Relaxed structures: Fm-3m SrO(100) on Fm-3m PbS(100)

5 cells of SrO(100) on 4 of PbS(100), with [031] along [011]; the film is strained by +3.3% and +3.3% in the plane and −1.4% along its normal. The learned potential PET-MAD placed the film on the substrate, for up to three pairs of terminations. DFT then relaxed up to 6 Å on each side of the interface, with the rest of the substrate held and the rest of the film rigid, and the same atoms of each slab alone.

The interface (35 O, 32 Pb, 32 S and 35 Sr atoms), relaxed in r2SCAN+rVV10:
134
Lattice="8.4066 0 0 0 8.4066 0 0 0 53.76" pbc="T T F"
S 0.006 0.008 7.45
S 4.209 0.008 7.45
Pb 2.106 2.104 7.403
Pb 6.309 2.104 7.403
S 0.006 4.211 7.45
S 4.209 4.211 7.45
Pb 2.106 6.307 7.403
Pb 6.309 6.307 7.403
S 2.107 2.099 10.181
S 6.31 2.099 10.181
Pb 0.003 4.201 10.224
Pb 4.206 4.201 10.224
S 2.107 6.302 10.181
S 6.31 6.302 10.181
Pb 0.003 8.404 10.224
Pb 4.206 8.404 10.224
S 0 0 13.333
S 4.203 0 13.333
Pb 2.102 2.102 13.333
Pb 6.305 2.102 13.333
S 0 4.203 13.333
S 4.203 4.203 13.333
Pb 2.102 6.305 13.333
Pb 6.305 6.305 13.333
Pb 0 0 16.305
Pb 4.203 0 16.305
S 2.102 2.102 16.305
S 6.305 2.102 16.305
Pb 0 4.203 16.305
Pb 4.203 4.203 16.305
S 2.102 6.305 16.305
S 6.305 6.305 16.305
S 0 0 19.278
S 4.203 0 19.278
Pb 2.102 2.102 19.278
Pb 6.305 2.102 19.278
S 0 4.203 19.278
S 4.203 4.203 19.278
Pb 2.102 6.305 19.278
Pb 6.305 6.305 19.278
Pb 0 0 22.25
Pb 4.203 0 22.25
S 2.102 2.102 22.25
S 6.305 2.102 22.25
Pb 0 4.203 22.25
Pb 4.203 4.203 22.25
S 2.102 6.305 22.25
S 6.305 6.305 22.25
Pb 6.307 2.187 25.237
Pb 6.301 6.221 25.235
S 0.012 0.031 25.293
Pb 2.13 2.204 25.315
S 4.22 4.216 25.272
S 8.388 4.191 25.271
Pb 2.071 6.203 25.314
S 4.19 8.377 25.292
Pb 0.014 0.094 27.954
Pb 4.179 8.319 27.955
S 6.238 2.052 28.139
S 6.372 6.361 28.137
S 2.275 2.063 28.2
S 1.93 6.349 28.201
Pb 4.33 3.872 28.576
Pb 8.284 4.549 28.582
O 4.543 3.439 31.03
O 8.081 4.992 31.03
Sr 7.166 2.342 31.119
Sr 5.457 6.088 31.118
Sr 3.695 0.869 31.191
Sr 2.105 4.201 31.192
Sr 0.534 7.561 31.189
O 6.316 0.011 31.33
O 1.196 1.624 31.364
O 3.028 6.825 31.362
Sr 6.313 0.011 33.715
O 3.791 0.914 33.687
Sr 1.261 1.694 33.73
O 7.115 2.56 33.67
Sr 4.655 3.393 33.656
O 2.11 4.215 33.659
Sr 7.973 5.038 33.655
O 5.512 5.871 33.67
Sr 2.96 6.733 33.727
O 0.432 7.519 33.686
O 6.314 0.012 36.226
Sr 3.792 0.853 36.226
O 1.27 1.694 36.226
Sr 7.155 2.534 36.226
O 4.633 3.375 36.226
Sr 2.111 4.216 36.226
O 7.995 5.056 36.226
Sr 5.473 5.897 36.226
O 2.952 6.738 36.226
Sr 0.43 7.578 36.226
Sr 6.314 0.012 38.764
O 3.792 0.853 38.764
Sr 1.27 1.694 38.764
O 7.155 2.534 38.764
Sr 4.633 3.375 38.764
O 2.111 4.216 38.764
Sr 7.995 5.056 38.764
O 5.473 5.897 38.764
Sr 2.952 6.738 38.764
O 0.43 7.578 38.764
O 6.314 0.012 41.301
Sr 3.792 0.853 41.301
O 1.27 1.694 41.301
Sr 7.155 2.534 41.301
O 4.633 3.375 41.301
Sr 2.111 4.216 41.301
O 7.995 5.056 41.301
Sr 5.473 5.897 41.301
O 2.952 6.738 41.301
Sr 0.43 7.578 41.301
Sr 6.316 0.014 43.842
O 3.786 0.85 43.848
Sr 1.272 1.696 43.842
O 7.149 2.532 43.848
Sr 4.635 3.377 43.842
O 2.105 4.213 43.848
Sr 7.997 5.058 43.842
O 5.468 5.894 43.848
Sr 2.953 6.74 43.842
O 0.424 7.576 43.848
O 6.312 0.003 46.287
Sr 3.79 0.851 46.34
O 1.268 1.684 46.287
Sr 7.153 2.533 46.34
O 4.631 3.366 46.287
Sr 2.109 4.214 46.34
O 7.993 5.047 46.287
Sr 5.471 5.895 46.34
O 2.949 6.728 46.287
Sr 0.427 7.577 46.34

The strained slab of Fm-3m SrO(100) alone (35 O and 35 Sr atoms), relaxed in r2SCAN+rVV10:
70
Lattice="8.4066 0 0 0 8.4066 0 0 0 28.8" pbc="T T F"
Sr 3.794 0.857 6.833
Sr 7.157 2.538 6.833
Sr 2.112 4.219 6.833
Sr 5.475 5.9 6.833
Sr 0.431 7.582 6.833
O 6.316 0.012 6.882
O 1.272 1.693 6.882
O 4.635 3.375 6.882
O 7.998 5.056 6.882
O 2.954 6.737 6.882
Sr 6.316 0.016 9.33
O 3.794 0.856 9.306
Sr 1.272 1.697 9.33
O 7.157 2.537 9.306
Sr 4.635 3.378 9.33
O 2.113 4.219 9.306
Sr 7.997 5.06 9.33
O 5.475 5.9 9.306
Sr 2.953 6.741 9.33
O 0.431 7.581 9.306
O 6.317 0.016 11.863
Sr 3.795 0.857 11.863
O 1.273 1.698 11.863
Sr 7.158 2.538 11.863
O 4.636 3.379 11.863
Sr 2.114 4.22 11.863
O 7.998 5.06 11.863
Sr 5.476 5.901 11.863
O 2.954 6.742 11.863
Sr 0.432 7.582 11.863
Sr 6.317 0.016 14.4
O 3.795 0.857 14.4
Sr 1.273 1.698 14.4
O 7.158 2.538 14.4
Sr 4.636 3.379 14.4
O 2.114 4.22 14.4
Sr 7.998 5.06 14.4
O 5.476 5.901 14.4
Sr 2.954 6.742 14.4
O 0.432 7.582 14.4
O 6.317 0.016 16.938
Sr 3.795 0.857 16.938
O 1.273 1.698 16.938
Sr 7.158 2.538 16.938
O 4.636 3.379 16.938
Sr 2.114 4.22 16.938
O 7.998 5.06 16.938
Sr 5.476 5.901 16.938
O 2.954 6.742 16.938
Sr 0.432 7.582 16.938
Sr 6.319 0.018 19.479
O 3.789 0.854 19.485
Sr 1.275 1.7 19.479
O 7.152 2.536 19.485
Sr 4.638 3.381 19.479
O 2.108 4.217 19.485
Sr 8 5.062 19.479
O 5.471 5.898 19.485
Sr 2.956 6.744 19.479
O 0.427 7.58 19.485
O 6.315 0.007 21.924
O 1.271 1.688 21.924
O 4.633 3.37 21.924
O 7.996 5.051 21.924
O 2.952 6.732 21.924
Sr 3.793 0.855 21.977
Sr 7.156 2.537 21.977
Sr 2.112 4.218 21.977
Sr 5.474 5.899 21.977
Sr 0.43 7.581 21.977
